Relaxed crystal structures

TiAl7 (Fm-3m), relaxed in r2SCAN:
{"group": "Fm-3m", "cell": {"a": 7.976}, "sites": [["Ti", "4a", 0, 0, 0], ["Al", "4b", 0.5, 0.5, 0.5], ["Al", "24d", 0, 0.25, 0.25]]}

TiAl2 (Cmmm), relaxed in r2SCAN:
{"group": "Cmmm", "cell": {"a": 12.076, "b": 3.911, "c": 3.992}, "sites": [["Ti", "4g", 0.3436, 0, 0], ["Al", "4h", 0.1725, 0, 0.5], ["Al", "2c", 0.5, 0, 0.5], ["Al", "2a", 0, 0, 0]]}

ScTiAl4 (F-43m), relaxed in r2SCAN:
{"group": "F-43m", "cell": {"a": 7.412}, "sites": [["Sc", "4a", 0, 0, 0], ["Ti", "4c", 0.25, 0.25, 0.25], ["Al", "16e", 0.6247, 0.6247, 0.6247]]}

Ti7Al13 (P4/mmm), relaxed in r2SCAN:
{"group": "P4/mmm", "cell": {"a": 3.839, "c": 21.613}, "sites": [["Ti", "2f", 0, 0.5, 0], ["Ti", "2g", 0, 0, 0.1042], ["Al", "2h", 0.5, 0.5, 0.0987], ["Al", "4i", 0, 0.5, 0.2028], ["Ti", "2h", 0.5, 0.5, 0.3026], ["Al", "2g", 0, 0, 0.3019], ["Al", "4i", 0, 0.5, 0.4013], ["Ti", "1b", 0, 0, 0.5], ["Al", "1d", 0.5, 0.5, 0.5]]}

Ti7Al13 (P4/mmm), no spin, relaxed in r2SCAN:
{"group": "P4/mmm", "cell": {"a": 3.947, "c": 20.197}, "sites": [["Ti", "2f", 0, 0.5, 0], ["Ti", "2g", 0, 0, 0.1107], ["Al", "2h", 0.5, 0.5, 0.0999], ["Al", "4i", 0, 0.5, 0.2044], ["Al", "2h", 0.5, 0.5, 0.3042], ["Ti", "2g", 0, 0, 0.3033], ["Al", "4i", 0, 0.5, 0.4018], ["Ti", "1b", 0, 0, 0.5], ["Al", "1d", 0.5, 0.5, 0.5]]}

Ti7Al13 (P4/mmm), relaxed in r2SCAN:
{"group": "P4/mmm", "cell": {"a": 3.946, "c": 20.233}, "sites": [["Ti", "2f", 0, 0.5, 0], ["Ti", "2g", 0, 0, 0.1122], ["Al", "2h", 0.5, 0.5, 0.1005], ["Al", "4i", 0, 0.5, 0.2051], ["Al", "2h", 0.5, 0.5, 0.3049], ["Ti", "2g", 0, 0, 0.3036], ["Al", "4i", 0, 0.5, 0.4021], ["Ti", "1b", 0, 0, 0.5], ["Al", "1d", 0.5, 0.5, 0.5]]}

Ti3Al (Pm-3m), relaxed in r2SCAN:
{"group": "Pm-3m", "cell": {"a": 4.048}, "sites": [["Al", "1a", 0, 0, 0], ["Ti", "3c", 0, 0.5, 0.5]]}

Sc2Ti5Al13 (P4/mmm), relaxed in r2SCAN:
{"group": "P4/mmm", "cell": {"a": 4.012, "c": 20.438}, "sites": [["Ti", "2f", 0, 0.5, 0], ["Sc", "2g", 0, 0, 0.1133], ["Al", "2h", 0.5, 0.5, 0.1046], ["Al", "4i", 0, 0.5, 0.2118], ["Al", "2h", 0.5, 0.5, 0.3089], ["Ti", "2g", 0, 0, 0.3076], ["Al", "4i", 0, 0.5, 0.4041], ["Ti", "1b", 0, 0, 0.5], ["Al", "1d", 0.5, 0.5, 0.5]]}

Zr3Ti4Al13 (P4/mmm), relaxed in r2SCAN:
{"group": "P4/mmm", "cell": {"a": 4.028, "c": 20.609}, "sites": [["Ti", "2f", 0, 0.5, 0], ["Ti", "2g", 0, 0, 0.1083], ["Al", "2h", 0.5, 0.5, 0.0971], ["Al", "4i", 0, 0.5, 0.1974], ["Al", "2h", 0.5, 0.5, 0.3006], ["Zr", "2g", 0, 0, 0.2993], ["Al", "4i", 0, 0.5, 0.3997], ["Zr", "1b", 0, 0, 0.5], ["Al", "1d", 0.5, 0.5, 0.5]]}

Zr2Ti5Al13 (P4/mmm), relaxed in r2SCAN:
{"group": "P4/mmm", "cell": {"a": 3.999, "c": 20.577}, "sites": [["Ti", "2f", 0, 0.5, 0], ["Zr", "2g", 0, 0, 0.1165], ["Al", "2h", 0.5, 0.5, 0.1004], ["Al", "4i", 0, 0.5, 0.2131], ["Al", "2h", 0.5, 0.5, 0.3097], ["Ti", "2g", 0, 0, 0.3087], ["Al", "4i", 0, 0.5, 0.4046], ["Ti", "1b", 0, 0, 0.5], ["Al", "1d", 0.5, 0.5, 0.5]]}

Hf2Ti5Al13 (P4/mmm), relaxed in r2SCAN:
{"group": "P4/mmm", "cell": {"a": 3.99, "c": 20.474}, "sites": [["Ti", "2f", 0, 0.5, 0], ["Hf", "2g", 0, 0, 0.1143], ["Al", "2h", 0.5, 0.5, 0.1003], ["Al", "4i", 0, 0.5, 0.2111], ["Al", "2h", 0.5, 0.5, 0.3085], ["Ti", "2g", 0, 0, 0.3073], ["Al", "4i", 0, 0.5, 0.404], ["Ti", "1b", 0, 0, 0.5], ["Al", "1d", 0.5, 0.5, 0.5]]}

Sc5Ti2Al13 (P4/mmm), relaxed in r2SCAN:
{"group": "P4/mmm", "cell": {"a": 4.084, "c": 20.787}, "sites": [["Sc", "2f", 0, 0.5, 0], ["Sc", "2g", 0, 0, 0.1196], ["Al", "2h", 0.5, 0.5, 0.1117], ["Al", "4i", 0, 0.5, 0.2145], ["Al", "2h", 0.5, 0.5, 0.3085], ["Ti", "2g", 0, 0, 0.3076], ["Al", "4i", 0, 0.5, 0.4013], ["Sc", "1b", 0, 0, 0.5], ["Al", "1d", 0.5, 0.5, 0.5]]}

Sc4Zr2Ti3Al19 (P4/mmm), relaxed in r2SCAN:
{"group": "P4/mmm", "cell": {"a": 4.059, "c": 29.019}, "sites": [["Ti", "2f", 0, 0.5, 0], ["Zr", "2g", 0, 0, 0.0814], ["Al", "2h", 0.5, 0.5, 0.0704], ["Al", "4i", 0, 0.5, 0.1497], ["Sc", "2g", 0, 0, 0.2206], ["Al", "2h", 0.5, 0.5, 0.2209], ["Al", "4i", 0, 0.5, 0.2914], ["Sc", "2g", 0, 0, 0.3624], ["Al", "2h", 0.5, 0.5, 0.3622], ["Al", "4i", 0, 0.5, 0.4329], ["Ti", "1b", 0, 0, 0.5], ["Al", "1d", 0.5, 0.5, 0.5]]}

Sc4Zr2Ti3Al19 (P4/mmm), relaxed in BEEF-vdW:
{"group": "P4/mmm", "cell": {"a": 4.069, "c": 29.075}, "sites": [["Ti", "2f", 0, 0.5, 0], ["Zr", "2g", 0, 0, 0.0806], ["Al", "2h", 0.5, 0.5, 0.07], ["Al", "4i", 0, 0.5, 0.1495], ["Sc", "2g", 0, 0, 0.2204], ["Al", "2h", 0.5, 0.5, 0.2206], ["Al", "4i", 0, 0.5, 0.2912], ["Sc", "2g", 0, 0, 0.3622], ["Al", "2h", 0.5, 0.5, 0.3621], ["Al", "4i", 0, 0.5, 0.4328], ["Ti", "1b", 0, 0, 0.5], ["Al", "1d", 0.5, 0.5, 0.5]]}

Sc4Zr2Ti3Al19 (Pmmm), relaxed in r2SCAN:
{"group": "Pmmm", "cell": {"a": 4.053, "b": 4.087, "c": 28.947}, "sites": [["Ti", "1a", 0, 0, 0], ["Al", "1f", 0.5, 0.5, 0], ["Al", "2s", 0.5, 0, 0.0669], ["Al", "2r", 0, 0.5, 0.0674], ["Sc", "2q", 0, 0, 0.1358], ["Al", "2t", 0.5, 0.5, 0.1429], ["Ti", "2s", 0.5, 0, 0.2159], ["Al", "2r", 0, 0.5, 0.2091], ["Al", "2q", 0, 0, 0.279], ["Al", "2t", 0.5, 0.5, 0.2792], ["Zr", "2s", 0.5, 0, 0.3477], ["Al", "2r", 0, 0.5, 0.3557], ["Sc", "2q", 0, 0, 0.4317], ["Al", "2t", 0.5, 0.5, 0.4252], ["Al", "1d", 0.5, 0, 0.5], ["Al", "1g", 0, 0.5, 0.5]]}

Sc4Zr2Ti3Al19 (Pmmm), relaxed in r2SCAN:
{"group": "Pmmm", "cell": {"a": 4.069, "b": 4.097, "c": 28.619}, "sites": [["Ti", "1a", 0, 0, 0], ["Al", "1f", 0.5, 0.5, 0], ["Ti", "2s", 0.5, 0, 0.0667], ["Al", "2r", 0, 0.5, 0.0691], ["Zr", "2q", 0, 0, 0.1446], ["Al", "2t", 0.5, 0.5, 0.1379], ["Al", "2s", 0.5, 0, 0.2143], ["Al", "2r", 0, 0.5, 0.2146], ["Sc", "2q", 0, 0, 0.2852], ["Al", "2t", 0.5, 0.5, 0.2857], ["Al", "2s", 0.5, 0, 0.357], ["Al", "2r", 0, 0.5, 0.357], ["Sc", "2q", 0, 0, 0.4285], ["Al", "2t", 0.5, 0.5, 0.4286], ["Al", "1d", 0.5, 0, 0.5], ["Al", "1g", 0, 0.5, 0.5]]}
